Relaxed structures: Fm-3m Rb2Te(111) on P63/m Ba4Ta2O9(0001)

2 cells of Rb2Te(111) on 2 of Ba4Ta2O9(0001), with [10-1] along [11-20]; the film is strained by +1.1% and +1.1% in the plane and −0.8% along its normal. The learned potential PET-MAD placed the film on the substrate, for up to three pairs of terminations. DFT then relaxed up to 6 Å on each side of the interface, with the rest of the substrate held and the rest of the film rigid, and the same atoms of each slab alone.

The interface (24 Ba, 54 O, 16 Rb, 12 Ta and 8 Te atoms), relaxed in r2SCAN+rVV10:
114
Lattice="6.0695 0 0 0 10.5126 0 0 0 56" pbc="T T F"
Ba 0.036 10.47 6.873
O 2.014 10.033 8.189
O 5.711 1.758 8.357
O 1.551 4.026 8.408
O 4.758 4.54 8.439
O 2.607 7.179 8.384
O 4.799 9.132 8.351
Ba 0.042 6.808 8.704
Ba 3.032 1.915 8.831
Ta 6.051 3.471 9.214
Ta 3.088 8.76 9.192
Ba 3.043 5.264 10.531
O 1.175 2.469 10.721
O 4.607 2.931 10.734
O 0.258 5 10.693
O 4.215 7.766 10.687
O 1.602 8.309 10.657
O 3.35 10.291 10.691
Ba 6.066 0.001 10.788
Ta 0 3.504 12.184
Ta 3.035 8.761 12.184
Ba 3.035 1.752 12.632
Ba 0 7.008 12.632
O 5.654 1.862 13.028
O 1.63 3.966 13.028
O 4.855 4.685 13.028
O 2.619 7.118 13.028
O 4.665 9.222 13.028
O 1.82 9.941 13.028
Ba 0 0 14.802
Ba 3.035 5.256 14.802
O 4.249 0.571 16.576
O 1.405 1.291 16.576
O 3.45 3.394 16.576
O 1.214 5.827 16.576
O 4.439 6.547 16.576
O 0.415 8.651 16.576
Ba 0 3.504 16.973
Ba 3.035 8.761 16.973
Ta 3.035 1.752 17.421
Ta 0 7.008 17.421
Ba 0 0 18.907
O 2.745 0.235 18.907
O 4.494 2.26 18.907
O 1.866 2.762 18.907
Ba 3.035 5.256 18.907
O 5.779 5.491 18.907
O 1.459 7.516 18.907
O 4.9 8.018 18.907
Ta 3.035 1.752 20.393
Ta 0 7.008 20.393
Ba 0 3.504 20.84
Ba 3.035 8.761 20.84
O 4.249 0.571 21.237
O 1.405 1.291 21.237
O 3.45 3.394 21.237
O 1.214 5.827 21.237
O 4.439 6.547 21.237
O 0.415 8.651 21.237
Ba 0 0 23.011
Ba 3.035 5.256 23.011
O 5.654 1.862 24.785
O 1.63 3.966 24.785
O 4.855 4.685 24.785
O 2.619 7.118 24.785
O 4.665 9.222 24.785
O 1.82 9.941 24.785
Ba 3.035 1.752 25.182
Ba 0 7.008 25.182
Ta 6.067 3.503 25.631
Ta 3.036 8.763 25.607
O 1.18 2.524 27.124
O 4.61 3.012 27.112
O 0.277 5.031 27.124
Ba 3.03 5.243 27.105
O 4.213 7.744 27.106
O 1.583 8.212 27.114
O 3.308 10.271 27.105
Ba 0.003 0.014 27.215
Ta 3.04 8.74 28.549
Ta 6.062 3.521 28.61
Ba 3.034 1.709 29.071
Ba 0.003 7.057 29.101
O 5.675 1.865 29.377
O 4.614 9.28 29.449
O 1.801 9.858 29.446
O 1.625 4.019 29.473
O 4.805 4.668 29.475
O 2.714 7.112 29.538
Ba 3.041 5.112 31.207
Rb 0.021 0.257 31.426
Rb 3.062 8.918 31.726
Te 0.016 7.093 33.119
Te 3.05 1.817 33.179
Rb 0.014 3.553 34.292
Rb 3.036 8.858 34.847
Rb 3.047 1.83 37.007
Rb 0.012 7.086 37.007
Te 0.012 3.582 38.204
Te 3.046 8.838 38.204
Rb 0.01 0.077 39.405
Rb 3.044 5.334 39.405
Rb 0.012 3.582 41.868
Rb 3.047 8.838 41.868
Te 0.012 0.077 43.065
Te 3.046 5.334 43.065
Rb 3.044 1.829 44.266
Rb 0.01 7.086 44.266
Rb 0.022 0.085 46.721
Rb 3.057 5.342 46.721
Te 3.048 1.827 47.952
Te 0.013 7.084 47.952
Rb 0.011 3.581 49.105
Rb 3.046 8.837 49.105

The strained slab of Fm-3m Rb2Te(111) alone (16 Rb and 8 Te atoms), relaxed in r2SCAN+rVV10:
24
Lattice="6.0695 0 0 0 10.5126 0 0 0 30.24" pbc="T T F"
Rb 0.013 0.107 6.649
Rb 3.048 5.363 6.649
Te 3.046 1.858 7.804
Te 0.011 7.114 7.804
Rb 0.011 3.609 9.042
Rb 3.046 8.866 9.042
Rb 3.05 1.857 11.493
Rb 0.016 7.113 11.493
Te 0.015 3.608 12.69
Te 3.05 8.865 12.69
Rb 0.013 0.104 13.891
Rb 3.048 5.36 13.891
Rb 0.016 3.609 16.354
Rb 3.05 8.865 16.354
Te 0.015 0.104 17.552
Te 3.05 5.36 17.552
Rb 3.048 1.856 18.753
Rb 0.013 7.112 18.753
Rb 0.026 0.112 21.207
Rb 3.061 5.368 21.207
Te 3.051 1.854 22.438
Te 0.016 7.11 22.438
Rb 0.014 3.608 23.592
Rb 3.049 8.864 23.592
